Relaxed structures from a DFT study of interstitial Si at the C core of the basal 90° Shockley partial in SiC (P63mc)

They can include metastable forms and reference structures, such as a clean host or a free molecule. Learned potentials proposed many of the starting structures, and made any amorphous part.

The defect in the dipole's cell (C448Si449), relaxed in r2SCAN:
897
Lattice="19.5527 -20.1928 -1.5565 17.7566 20.1928 1.5522 0 0 12.3107" pbc="T T T"
C 17.563 -17.966 -0.018
Si 19.351 -17.343 -0.015
C 19.444 -15.45 -0.014
Si 15.933 -14.793 -0.014
Si 21.231 -14.823 -0.015
C 15.968 -12.903 -0.013
C 21.279 -12.922 -0.014
Si 14.205 -12.271 -0.012
Si 19.509 -12.288 -0.014
Si 24.847 -12.313 -0.018
C 14.207 -10.398 -0.012
C 19.523 -10.397 -0.013
C 24.866 -10.404 -0.014
Si 12.433 -9.782 -0.012
Si 17.746 -9.766 -0.012
Si 23.085 -9.758 -0.013
Si 28.432 -9.773 -0.015
C 12.421 -7.91 -0.016
C 17.731 -7.875 -0.011
C 23.082 -7.848 -0.01
C 28.443 -7.842 -0.009
Si 8.887 -7.316 -0.019
Si 14.185 -7.284 -0.014
Si 19.499 -7.243 -0.011
Si 24.863 -7.203 -0.009
Si 30.234 -7.215 -0.017
C 8.887 -5.454 -0.029
C 14.155 -5.413 -0.016
C 19.454 -5.354 -0.01
C 24.837 -5.291 -0.004
C 30.259 -5.297 -0.022
Si 5.395 -4.798 -0.019
Si 10.645 -4.829 -0.019
Si 15.9 -4.754 -0.012
Si 21.217 -4.708 -0.011
Si 32.076 -4.696 -0.013
Si 26.624 -4.623 0.03
C 10.631 -2.965 -0.008
C 5.451 -2.914 -0.023
C 15.82 -2.865 -0.011
C 21.111 -2.813 -0.014
C 32.155 -2.789 -0.02
Si 8.893 -2.346 -0.039
Si 14.041 -2.264 -0.023
Si 3.73 -2.24 -0.014
Si 19.295 -2.2 -0.01
Si 24.655 -2.116 0.01
Si 30.37 -2.111 -0.031
C 8.826 -0.477 0.023
C 13.902 -0.374 -0.016
C 3.831 -0.341 -0.023
C 19.094 -0.314 -0.007
C 35.978 -0.306 -0.014
C 26.571 -2.687 0.09
Si 27.174 0.542 0.368
Si 9.924 0.052 1.396
Si 7.799 0.176 1.44
Si 25.089 0.54 1.401
C 20.207 -17.98 1.53
Si 22.012 -17.361 1.535
C 22.105 -15.465 1.527
C 16.798 -15.431 1.524
Si 18.575 -14.807 1.523
Si 23.904 -14.849 1.526
C 13.325 -12.877 1.527
C 18.62 -12.912 1.524
C 23.948 -12.94 1.524
Si 16.854 -12.28 1.525
Si 22.173 -12.295 1.525
C 11.551 -10.401 1.528
C 16.863 -10.398 1.526
C 22.192 -10.396 1.526
C 27.539 -10.42 1.524
Si 9.776 -9.791 1.527
Si 15.088 -9.775 1.527
Si 20.41 -9.762 1.527
Si 25.761 -9.76 1.525
C 9.771 -7.923 1.519
C 15.073 -7.894 1.527
C 20.399 -7.864 1.528
C 25.765 -7.838 1.529
Si 11.539 -7.31 1.523
Si 16.835 -7.259 1.528
Si 22.174 -7.228 1.528
Si 27.551 -7.195 1.534
C 6.247 -5.435 1.526
C 11.527 -5.446 1.52
C 16.793 -5.376 1.53
C 22.131 -5.334 1.53
C 27.56 -5.275 1.546
Si 8.015 -4.843 1.507
Si 13.281 -4.806 1.526
Si 18.546 -4.729 1.529
Si 23.903 -4.678 1.532
Si 29.384 -4.662 1.531
C 8.024 -2.982 1.485
C 2.863 -2.863 1.541
C 13.249 -2.932 1.53
C 18.444 -2.836 1.53
C 23.792 -2.783 1.534
C 29.453 -2.764 1.531
Si 11.497 -2.38 1.523
Si 6.295 -2.328 1.525
Si 16.646 -2.223 1.534
Si 21.959 -2.175 1.53
Si 33.105 -2.177 1.524
C 11.546 -0.509 1.548
C 1.283 -0.318 1.547
C 21.717 -0.292 1.528
C 33.342 -0.283 1.497
Si 19.922 0.328 1.536
Si 35.138 0.335 1.519
Si 29.919 0.395 1.522
C 8.743 1.996 1.485
C 3.314 2.191 1.544
C 14.4 2.163 1.547
C 19.741 2.222 1.538
C 24.915 2.392 1.549
Si 10.759 2.686 1.528
Si 5.132 2.804 1.539
Si 16.171 2.814 1.541
Si 21.481 2.869 1.537
Si 31.85 2.896 1.541
C 10.648 4.592 1.535
C 5.227 4.699 1.536
C 16.074 4.705 1.54
C 21.404 4.755 1.544
C 31.916 4.782 1.541
Si 7.036 5.301 1.52
Si 12.46 5.277 1.538
Si 17.845 5.354 1.541
Si 28.426 5.466 1.547
C 7.07 7.22 1.532
C 12.432 7.195 1.54
C 17.8 7.25 1.542
C 23.123 7.292 1.548
C 28.426 7.331 1.543
Si 10.648 7.834 1.538
Si 16.013 7.863 1.542
Si 21.346 7.895 1.545
Si 26.653 7.929 1.55
C 10.656 9.754 1.542
C 16.006 9.758 1.543
C 21.332 9.774 1.543
C 26.646 9.791 1.543
Si 14.228 10.391 1.543
Si 19.559 10.4 1.543
Si 24.872 10.402 1.544
C 14.248 12.299 1.546
C 19.57 12.29 1.544
C 24.871 12.274 1.542
Si 16.036 12.924 1.545
Si 21.345 12.907 1.543
C 16.087 14.819 1.546
C 21.378 14.789 1.542
Si 17.881 15.448 1.546
C 17.985 17.345 1.548
Si 16.236 17.991 1.546
Si 27.664 -2.095 1.605
C 6.18 -0.438 1.55
C 16.443 -0.337 1.552
Si 3.07 0.302 1.555
Si 14.626 0.269 1.564
C 30.078 2.29 1.556
Si 26.664 2.998 1.6
C 26.666 4.854 1.573
Si 23.153 5.412 1.551
C 28.153 -0.24 1.737
C 8.87 -0.482 2.794
C 8.892 -5.465 3.043
Si 8.906 -2.351 2.988
Si 24.697 -2.12 3.042
C 30.81 -0.251 3.012
C 24.428 -0.236 2.997
Si 22.575 0.363 3.045
Si 32.549 0.36 3.049
C 17.557 -17.964 3.062
Si 19.345 -17.338 3.065
C 19.44 -15.446 3.063
Si 15.943 -14.779 3.063
Si 21.228 -14.819 3.064
C 15.974 -12.895 3.065
C 21.277 -12.919 3.063
Si 14.207 -12.273 3.067
Si 19.507 -12.286 3.064
Si 24.849 -12.311 3.061
C 14.209 -10.401 3.067
C 19.522 -10.396 3.066
C 24.867 -10.402 3.064
Si 12.435 -9.787 3.065
Si 17.744 -9.767 3.066
Si 23.085 -9.757 3.065
Si 28.433 -9.77 3.066
C 12.425 -7.918 3.06
C 17.729 -7.876 3.068
C 23.082 -7.848 3.067
C 28.442 -7.84 3.074
Si 8.889 -7.326 3.057
Si 14.186 -7.288 3.067
Si 19.498 -7.243 3.067
Si 24.863 -7.204 3.067
Si 30.234 -7.215 3.075
C 14.156 -5.416 3.069
C 19.451 -5.355 3.069
C 24.84 -5.294 3.068
C 30.261 -5.297 3.082
Si 5.403 -4.795 3.074
Si 10.65 -4.844 3.059
Si 15.899 -4.753 3.071
Si 21.215 -4.71 3.068
Si 32.083 -4.703 3.072
Si 26.628 -4.625 3.074
C 10.646 -2.972 3.061
C 5.471 -2.906 3.089
C 15.814 -2.861 3.077
C 21.103 -2.818 3.068
C 32.174 -2.808 3.075
C 26.58 -2.692 3.077
Si 14.031 -2.266 3.088
Si 3.747 -2.237 3.092
Si 19.291 -2.201 3.07
Si 30.407 -2.115 3.068
C 3.874 -0.339 3.129
C 19.082 -0.316 3.068
C 35.969 -0.304 3.073
Si 0.463 0.321 3.093
Si 17.287 0.307 3.079
C 6.014 2.148 3.08
C 11.664 2.074 3.096
C 17.089 2.201 3.077
C 22.366 2.25 3.078
C 32.7 2.255 3.073
C 27.525 2.382 3.146
Si 7.878 2.745 3.059
Si 13.474 2.763 3.085
Si 18.841 2.844 3.075
Si 24.078 2.936 3.099
Si 34.472 2.872 3.072
Si 29.273 3.003 3.091
C 7.929 4.646 3.052
C 13.375 4.66 3.079
C 18.75 4.732 3.078
C 24.036 4.809 3.1
C 29.298 4.856 3.081
Si 9.744 5.257 3.079
Si 15.161 5.325 3.079
Si 20.508 5.379 3.081
Si 31.067 5.441 3.08
Si 25.786 5.454 3.107
C 9.753 7.187 3.077
C 15.121 7.229 3.08
C 20.468 7.268 3.082
C 25.773 7.322 3.092
Si 13.33 7.843 3.08
Si 7.973 7.852 3.074
Si 18.686 7.88 3.081
Si 23.998 7.916 3.087
Si 29.31 7.928 3.083
C 13.329 9.752 3.08
C 18.674 9.767 3.082
C 23.987 9.784 3.082
Si 11.551 10.406 3.081
Si 16.898 10.396 3.081
Si 22.214 10.402 3.082
C 11.567 12.331 3.084
C 16.916 12.295 3.083
C 22.217 12.283 3.082
Si 13.363 12.943 3.083
Si 18.696 12.919 3.083
Si 23.99 12.887 3.08
C 13.406 14.844 3.083
C 18.744 14.809 3.085
Si 20.528 15.434 3.085
Si 15.214 15.462 3.085
C 15.314 17.361 3.085
Si 18.881 17.978 3.092
C 13.801 -0.38 3.152
Si 11.951 0.181 3.224
Si 5.644 0.268 3.163
Si 27.873 0.568 3.439
Si 8.444 0.229 4.421
C 8.087 -2.979 4.542
Si 29.962 0.543 4.469
C 20.205 -17.975 4.603
Si 22.009 -17.35 4.609
C 22.103 -15.457 4.602
C 16.794 -15.432 4.602
Si 18.572 -14.805 4.602
Si 23.904 -14.843 4.602
C 13.322 -12.885 4.606
C 18.618 -12.911 4.603
C 23.947 -12.935 4.6
Si 16.854 -12.279 4.605
Si 22.172 -12.292 4.601
C 11.553 -10.403 4.606
C 16.862 -10.397 4.606
C 22.191 -10.394 4.603
C 27.539 -10.417 4.602
Si 9.777 -9.798 4.604
Si 15.088 -9.774 4.607
Si 20.411 -9.761 4.604
Si 25.761 -9.758 4.604
C 9.772 -7.936 4.594
C 15.072 -7.893 4.608
C 20.401 -7.862 4.606
C 25.764 -7.835 4.607
Si 11.54 -7.323 4.598
Si 16.834 -7.258 4.607
Si 22.177 -7.225 4.606
Si 27.546 -7.185 4.613
C 11.527 -5.464 4.595
C 6.265 -5.438 4.602
C 16.792 -5.375 4.61
C 22.139 -5.328 4.606
C 27.538 -5.251 4.624
Si 8.037 -4.848 4.58
Si 13.271 -4.805 4.609
Si 18.546 -4.729 4.609
Si 23.915 -4.671 4.605
Si 29.339 -4.611 4.607
C 2.869 -2.862 4.628
C 13.22 -2.925 4.617
C 18.444 -2.837 4.611
C 23.827 -2.768 4.596
C 29.336 -2.636 4.603
Si 11.45 -2.385 4.645
Si 6.395 -2.277 4.609
Si 16.649 -2.221 4.617
Si 21.972 -2.173 4.599
Si 33.114 -2.178 4.606
C 6.62 -0.378 4.638
C 1.311 -0.316 4.645
C 16.465 -0.334 4.623
C 21.722 -0.292 4.574
C 33.34 -0.284 4.604
Si 14.666 0.279 4.646
Si 19.926 0.329 4.594
Si 35.133 0.337 4.614
Si 25.13 0.389 4.598
C 8.793 2.1 4.556
C 3.335 2.195 4.638
C 14.419 2.172 4.619
C 19.738 2.222 4.611
C 24.963 2.289 4.631
C 30.135 2.394 4.619
Si 10.692 2.673 4.619
Si 5.167 2.793 4.645
Si 16.182 2.822 4.615
Si 21.476 2.87 4.614
Si 31.883 2.94 4.614
C 10.657 4.606 4.615
C 5.239 4.693 4.624
C 16.08 4.712 4.616
C 21.402 4.757 4.619
C 26.664 4.841 4.648
C 31.935 4.812 4.616
Si 7.047 5.299 4.613
Si 12.455 5.284 4.619
Si 17.849 5.357 4.617
Si 23.147 5.425 4.626
Si 28.426 5.455 4.63
C 7.074 7.22 4.614
C 12.435 7.203 4.618
C 17.803 7.252 4.619
C 23.119 7.301 4.625
C 28.427 7.324 4.624
Si 10.652 7.841 4.616
Si 16.016 7.866 4.618
Si 21.344 7.898 4.622
Si 26.654 7.926 4.628
C 10.656 9.76 4.619
C 16.007 9.761 4.619
C 21.33 9.776 4.621
C 26.647 9.788 4.619
Si 14.228 10.395 4.619
Si 19.559 10.401 4.621
Si 24.872 10.399 4.62
C 14.248 12.303 4.621
C 19.571 12.292 4.622
C 24.871 12.272 4.616
Si 16.037 12.926 4.622
Si 21.346 12.909 4.622
C 16.087 14.82 4.624
C 21.383 14.792 4.625
Si 17.881 15.449 4.626
C 17.984 17.348 4.632
Si 16.233 17.992 4.628
Si 27.386 -2.066 4.672
Si 3.118 0.305 4.678
Si 26.671 2.98 4.674
C 26.902 -0.233 4.799
C 11.083 -0.557 4.858
C 9.518 -0.546 5.656
Si 9.001 -2.377 6.032
C 17.557 -17.964 6.134
Si 19.344 -17.336 6.137
C 19.44 -15.444 6.14
Si 15.932 -14.793 6.141
Si 21.226 -14.816 6.139
C 15.968 -12.903 6.143
C 21.277 -12.916 6.14
Si 14.205 -12.272 6.144
Si 19.507 -12.285 6.142
Si 24.85 -12.31 6.138
C 14.207 -10.4 6.145
C 19.522 -10.395 6.143
C 24.866 -10.401 6.142
Si 12.433 -9.786 6.146
Si 17.745 -9.765 6.144
Si 23.085 -9.757 6.143
Si 28.433 -9.769 6.142
C 12.421 -7.915 6.145
C 17.73 -7.874 6.145
C 23.082 -7.848 6.145
C 28.442 -7.84 6.147
Si 8.889 -7.342 6.132
Si 14.182 -7.283 6.148
Si 19.499 -7.242 6.145
Si 24.863 -7.202 6.146
Si 30.233 -7.214 6.138
C 8.899 -5.494 6.113
C 19.454 -5.354 6.146
C 30.258 -5.296 6.133
Si 5.414 -4.794 6.14
Si 15.895 -4.751 6.15
Si 21.218 -4.708 6.145
Si 32.076 -4.696 6.142
C 5.499 -2.904 6.139
C 21.112 -2.813 6.141
C 32.152 -2.789 6.135
Si 19.298 -2.199 6.146
Si 30.368 -2.111 6.124
C 19.105 -0.312 6.144
C 24.249 -0.261 6.101
C 35.979 -0.305 6.146
C 30.627 -0.217 6.075
Si 22.51 0.353 6.125
Si 32.476 0.371 6.119
C 11.709 2.113 6.144
C 22.356 2.249 6.149
Si 7.955 2.725 6.138
C 7.953 4.644 6.146
C 14.149 -5.408 6.151
C 24.838 -5.29 6.151
Si 10.661 -4.889 6.151
Si 26.625 -4.622 6.185
C 10.677 -3.062 6.164
C 15.808 -2.861 6.154
C 26.572 -2.687 6.244
Si 14.025 -2.257 6.161
Si 3.786 -2.232 6.162
Si 24.656 -2.116 6.165
C 13.843 -0.368 6.173
C 4.043 -0.339 6.208
Si 12.041 0.216 6.232
Si 0.46 0.325 6.163
Si 17.302 0.311 6.154
C 6.089 2.144 6.186
C 17.093 2.204 6.154
C 32.685 2.257 6.151
C 27.515 2.359 6.225
Si 13.487 2.788 6.151
Si 18.845 2.845 6.153
Si 24.072 2.941 6.152
Si 34.464 2.87 6.152
Si 29.266 2.952 6.174
C 13.391 4.683 6.154
C 18.752 4.733 6.157
C 24.033 4.811 6.158
C 29.292 4.825 6.168
Si 9.76 5.275 6.154
Si 15.169 5.335 6.155
Si 20.51 5.379 6.159
Si 31.06 5.43 6.158
Si 25.786 5.452 6.18
C 9.757 7.202 6.154
C 15.127 7.236 6.157
C 20.469 7.268 6.16
C 25.773 7.32 6.169
Si 7.976 7.857 6.154
Si 13.336 7.852 6.156
Si 18.687 7.881 6.159
Si 23.998 7.914 6.164
Si 29.311 7.928 6.16
C 13.333 9.757 6.157
C 18.674 9.768 6.159
C 23.987 9.782 6.16
Si 11.554 10.404 6.159
Si 16.898 10.397 6.159
Si 22.215 10.401 6.16
C 11.572 12.322 6.162
C 16.916 12.295 6.161
C 22.221 12.283 6.159
Si 13.366 12.94 6.163
Si 18.697 12.92 6.161
Si 23.996 12.884 6.157
C 13.412 14.84 6.165
C 18.746 14.81 6.164
Si 20.53 15.435 6.167
Si 15.216 15.461 6.164
C 15.319 17.36 6.166
Si 18.889 17.98 6.177
Si 5.939 0.247 6.256
Si 27.174 0.542 6.524
Si 9.473 0.198 7.462
Si 8.038 -4.865 7.636
C 8.083 -3.02 7.564
C 33.334 -0.283 7.649
Si 25.088 0.54 7.557
C 8.984 2.089 7.611
C 20.201 -17.977 7.672
Si 22.005 -17.352 7.67
C 22.101 -15.458 7.675
C 16.797 -15.431 7.679
Si 18.573 -14.805 7.679
Si 23.902 -14.843 7.67
C 13.325 -12.878 7.683
C 18.619 -12.911 7.68
C 23.946 -12.936 7.675
Si 16.854 -12.279 7.681
Si 22.172 -12.293 7.679
C 11.551 -10.402 7.686
C 16.862 -10.398 7.682
C 22.191 -10.394 7.681
C 27.54 -10.418 7.68
Si 9.775 -9.794 7.686
Si 15.087 -9.774 7.684
Si 20.41 -9.762 7.682
Si 25.762 -9.759 7.681
C 9.769 -7.929 7.68
C 15.072 -7.893 7.684
C 20.4 -7.864 7.683
C 25.765 -7.838 7.684
Si 11.539 -7.319 7.691
Si 16.835 -7.258 7.685
Si 22.175 -7.228 7.684
Si 27.551 -7.195 7.69
C 11.524 -5.463 7.697
C 6.26 -5.443 7.677
C 16.792 -5.374 7.686
C 22.132 -5.334 7.685
C 27.56 -5.274 7.701
Si 13.261 -4.786 7.69
Si 18.547 -4.728 7.685
Si 23.904 -4.678 7.687
Si 29.384 -4.662 7.687
C 2.875 -2.868 7.687
C 13.201 -2.899 7.698
C 18.447 -2.836 7.684
C 23.794 -2.783 7.689
C 29.452 -2.763 7.686
Si 6.386 -2.344 7.694
Si 11.431 -2.309 7.697
Si 16.65 -2.218 7.69
Si 21.962 -2.175 7.685
Si 33.101 -2.177 7.678
C 1.315 -0.315 7.689
C 16.47 -0.331 7.688
C 21.722 -0.292 7.682
Si 3.126 0.306 7.699
Si 14.664 0.284 7.706
Si 19.929 0.33 7.689
Si 35.127 0.337 7.669
Si 29.918 0.395 7.678
C 3.331 2.2 7.695
C 14.416 2.179 7.693
C 19.742 2.223 7.693
C 30.077 2.29 7.712
C 24.915 2.392 7.705
Si 5.165 2.8 7.696
Si 10.779 2.752 7.683
Si 16.179 2.824 7.693
Si 21.482 2.87 7.692
Si 31.849 2.896 7.696
C 5.236 4.701 7.691
C 10.694 4.655 7.689
C 16.082 4.715 7.695
C 21.405 4.756 7.699
C 31.916 4.782 7.696
C 26.666 4.854 7.728
Si 7.05 5.301 7.68
Si 12.477 5.31 7.695
Si 17.849 5.358 7.696
Si 23.153 5.412 7.706
Si 28.426 5.466 7.703
C 7.074 7.223 7.69
C 12.446 7.22 7.696
C 17.804 7.253 7.697
C 23.124 7.292 7.703
C 28.427 7.33 7.699
Si 10.655 7.843 7.696
Si 16.017 7.868 7.697
Si 21.347 7.895 7.7
Si 26.653 7.927 7.706
C 10.657 9.762 7.698
C 16.008 9.762 7.698
C 21.332 9.774 7.698
C 26.647 9.788 7.699
Si 14.229 10.395 7.699
Si 19.56 10.4 7.698
Si 24.871 10.396 7.698
C 14.248 12.301 7.701
C 19.573 12.292 7.699
C 24.87 12.265 7.695
Si 16.037 12.925 7.701
Si 21.35 12.908 7.699
C 16.088 14.819 7.702
C 21.391 14.791 7.699
Si 17.881 15.447 7.703
C 17.984 17.343 7.708
Si 16.236 17.992 7.704
Si 27.663 -2.095 7.761
C 11.243 -0.423 7.754
Si 26.664 2.998 7.755
C 6.768 -0.512 7.911
C 28.152 -0.24 7.893
C 8.329 -0.53 8.724
Si 8.834 -2.344 9.11
C 17.557 -17.966 9.215
Si 19.345 -17.34 9.214
C 19.44 -15.447 9.217
Si 15.943 -14.779 9.22
Si 21.228 -14.82 9.216
C 15.974 -12.895 9.221
C 21.277 -12.919 9.218
Si 14.207 -12.273 9.223
Si 19.507 -12.287 9.22
Si 24.85 -12.315 9.214
C 14.208 -10.401 9.223
C 19.522 -10.396 9.221
C 24.867 -10.404 9.219
Si 12.434 -9.785 9.225
Si 17.745 -9.767 9.221
Si 23.086 -9.758 9.22
Si 28.433 -9.771 9.222
C 12.424 -7.917 9.226
C 17.73 -7.877 9.222
C 23.082 -7.849 9.222
C 28.442 -7.841 9.23
Si 8.886 -7.319 9.216
Si 14.183 -7.28 9.222
Si 19.499 -7.244 9.222
Si 24.864 -7.204 9.223
Si 30.234 -7.215 9.231
C 8.883 -5.457 9.203
C 14.151 -5.407 9.223
C 19.453 -5.356 9.223
C 24.84 -5.294 9.224
C 30.26 -5.297 9.238
Si 5.406 -4.806 9.223
Si 10.632 -4.816 9.216
Si 15.895 -4.748 9.225
Si 21.216 -4.71 9.223
Si 32.082 -4.704 9.228
Si 26.627 -4.625 9.23
C 5.484 -2.931 9.226
C 10.59 -2.94 9.213
C 15.811 -2.859 9.227
C 21.107 -2.818 9.222
C 32.173 -2.808 9.231
C 26.58 -2.692 9.233
Si 3.767 -2.243 9.223
Si 14.024 -2.243 9.236
Si 19.296 -2.201 9.223
Si 24.697 -2.12 9.198
Si 30.406 -2.115 9.223
C 13.85 -0.358 9.23
C 3.935 -0.344 9.233
C 19.091 -0.316 9.219
C 30.808 -0.252 9.168
C 35.959 -0.304 9.212
C 24.428 -0.236 9.154
Si 0.448 0.323 9.218
Si 17.3 0.31 9.225
Si 22.574 0.363 9.201
Si 32.547 0.36 9.203
C 6.048 2.138 9.215
C 11.708 2.122 9.229
C 17.091 2.204 9.231
C 22.365 2.25 9.234
C 32.698 2.255 9.229
Si 7.942 2.688 9.155
Si 13.482 2.784 9.236
Si 18.842 2.846 9.23
Si 34.47 2.872 9.227
Si 29.273 3.003 9.247
C 7.95 4.622 9.198
C 13.393 4.681 9.233
C 18.751 4.734 9.234
C 29.298 4.856 9.237
Si 9.759 5.261 9.225
Si 15.168 5.335 9.236
Si 20.509 5.379 9.237
Si 31.067 5.441 9.236
C 9.756 7.193 9.233
C 15.127 7.237 9.236
C 20.469 7.269 9.238
C 25.773 7.322 9.249
Si 7.977 7.854 9.229
Si 13.335 7.851 9.237
Si 18.688 7.881 9.237
Si 23.998 7.915 9.243
Si 29.311 7.927 9.239
C 13.331 9.758 9.239
C 18.674 9.768 9.237
C 23.987 9.782 9.238
Si 11.552 10.408 9.238
Si 16.899 10.397 9.238
Si 22.214 10.4 9.238
C 11.566 12.333 9.241
C 16.917 12.295 9.239
C 22.22 12.28 9.237
Si 13.363 12.943 9.239
Si 18.698 12.918 9.239
Si 23.993 12.882 9.233
C 13.405 14.843 9.239
C 18.748 14.808 9.239
Si 20.533 15.431 9.238
Si 15.212 15.461 9.239
C 15.309 17.36 9.238
Si 18.894 17.979 9.241
Si 5.744 0.248 9.267
Si 11.998 0.215 9.292
C 27.525 2.381 9.302
Si 24.078 2.936 9.255
C 24.036 4.809 9.256
Si 25.786 5.454 9.263
Si 27.873 0.568 9.596
Si 8.36 0.183 10.629
Si 29.962 0.543 10.625
Si 23.902 -14.846 10.749
Si 8.025 -4.824 10.74
C 8.058 -2.946 10.716
C 21.719 -0.292 10.732
Si 3.057 0.305 10.746
C 8.792 2.055 10.709
Si 10.696 2.634 10.748
Si 5.15 2.801 10.748
Si 7.048 5.286 10.744
C 20.205 -17.981 10.753
Si 22.007 -17.359 10.751
C 22.103 -15.464 10.754
C 16.797 -15.434 10.758
Si 18.575 -14.809 10.758
C 13.321 -12.884 10.762
C 18.62 -12.913 10.759
C 23.947 -12.939 10.753
Si 16.855 -12.28 10.761
Si 22.173 -12.295 10.756
C 11.55 -10.4 10.762
C 16.863 -10.398 10.761
C 22.192 -10.396 10.759
C 27.539 -10.423 10.757
Si 9.775 -9.789 10.762
Si 15.089 -9.774 10.76
Si 20.411 -9.762 10.76
Si 25.761 -9.761 10.759
C 9.768 -7.921 10.755
C 15.074 -7.893 10.759
C 20.401 -7.862 10.761
C 25.764 -7.837 10.763
Si 11.535 -7.302 10.756
Si 16.836 -7.258 10.76
Si 22.177 -7.225 10.761
Si 27.546 -7.186 10.768
C 6.26 -5.437 10.76
C 11.515 -5.436 10.752
C 16.794 -5.376 10.761
C 22.139 -5.328 10.762
C 27.538 -5.251 10.78
Si 13.264 -4.785 10.759
Si 18.547 -4.729 10.762
Si 23.914 -4.671 10.761
Si 29.339 -4.612 10.763
C 2.857 -2.87 10.756
C 13.2 -2.917 10.762
C 18.448 -2.838 10.762
C 23.826 -2.768 10.752
C 29.336 -2.636 10.759
Si 6.346 -2.274 10.763
Si 11.424 -2.275 10.751
Si 16.655 -2.221 10.762
Si 21.971 -2.173 10.755
Si 33.115 -2.178 10.76
Si 27.386 -2.066 10.828
C 11.27 -0.477 10.769
C 6.498 -0.385 10.811
C 1.273 -0.318 10.754
C 16.482 -0.334 10.763
C 33.341 -0.285 10.757
Si 14.686 0.278 10.755
Si 19.921 0.328 10.752
Si 35.134 0.336 10.763
Si 25.129 0.389 10.754
C 3.318 2.195 10.761
C 14.419 2.173 10.773
C 19.735 2.222 10.768
C 24.963 2.289 10.787
C 30.135 2.393 10.775
Si 16.18 2.822 10.772
Si 21.474 2.869 10.77
Si 31.884 2.939 10.77
Si 26.67 2.98 10.83
C 10.654 4.588 10.766
C 5.232 4.697 10.762
C 16.082 4.712 10.774
C 21.401 4.756 10.775
C 26.664 4.841 10.804
C 31.936 4.811 10.773
Si 12.453 5.276 10.768
Si 17.849 5.357 10.774
Si 23.147 5.425 10.782
Si 28.426 5.455 10.786
C 7.074 7.212 10.763
C 12.434 7.199 10.772
C 17.804 7.252 10.776
C 23.119 7.3 10.781
C 28.427 7.324 10.78
Si 10.65 7.836 10.772
Si 16.016 7.866 10.775
Si 21.344 7.898 10.778
Si 26.654 7.927 10.785
C 10.656 9.757 10.776
C 16.007 9.761 10.777
C 21.331 9.775 10.777
C 26.647 9.789 10.778
Si 14.228 10.394 10.777
Si 19.559 10.4 10.777
Si 24.872 10.4 10.777
C 14.248 12.302 10.778
C 19.571 12.289 10.777
C 24.87 12.271 10.774
Si 16.036 12.925 10.777
Si 21.347 12.904 10.776
C 16.086 14.819 10.777
C 21.385 14.784 10.776
Si 17.88 15.447 10.776
C 17.98 17.345 10.774
Si 16.23 17.991 10.775
C 26.901 -0.233 10.955
C 30.631 -0.218 12.232
Si 12.108 0.184 12.217
Si 7.877 2.715 12.237
C 24.248 -0.261 12.258
Si 0.456 0.32 12.307
Si 5.589 0.265 12.264
Si 17.285 0.306 12.313
Si 22.507 0.353 12.282
Si 32.481 0.37 12.276
C 6.001 2.144 12.306
C 11.688 2.08 12.303
C 17.087 2.2 12.314
C 22.356 2.249 12.305
C 32.688 2.256 12.307
Si 13.48 2.772 12.309
Si 18.841 2.841 12.311
Si 24.072 2.94 12.308
Si 34.468 2.868 12.309
Si 29.266 2.952 12.329
C 7.93 4.627 12.291
C 13.38 4.666 12.31
C 18.75 4.73 12.313
C 24.033 4.81 12.314
C 29.292 4.825 12.323
Si 9.744 5.247 12.293
Si 15.163 5.328 12.31
Si 20.508 5.377 12.315
Si 31.06 5.43 12.314
Si 25.785 5.452 12.336
C 9.753 7.181 12.31
C 15.122 7.23 12.313
C 20.468 7.267 12.316
C 25.772 7.321 12.325
Si 7.974 7.849 12.305
Si 13.33 7.841 12.311
Si 18.686 7.879 12.315
Si 23.998 7.915 12.32
Si 29.31 7.93 12.316
C 13.331 9.749 12.315
C 18.673 9.766 12.316
C 23.987 9.784 12.317
Si 11.554 10.4 12.315
Si 16.898 10.395 12.316
Si 22.215 10.402 12.316
C 11.572 12.32 12.318
C 16.915 12.294 12.316
C 22.221 12.283 12.315
Si 13.366 12.94 12.319
Si 18.695 12.918 12.315
Si 23.996 12.887 12.313
C 13.411 14.84 12.321
C 18.742 14.807 12.315
Si 20.525 15.429 12.312
Si 15.216 15.461 12.318
C 15.32 17.359 12.318
Si 18.878 17.977 12.311
C 27.515 2.359 12.38
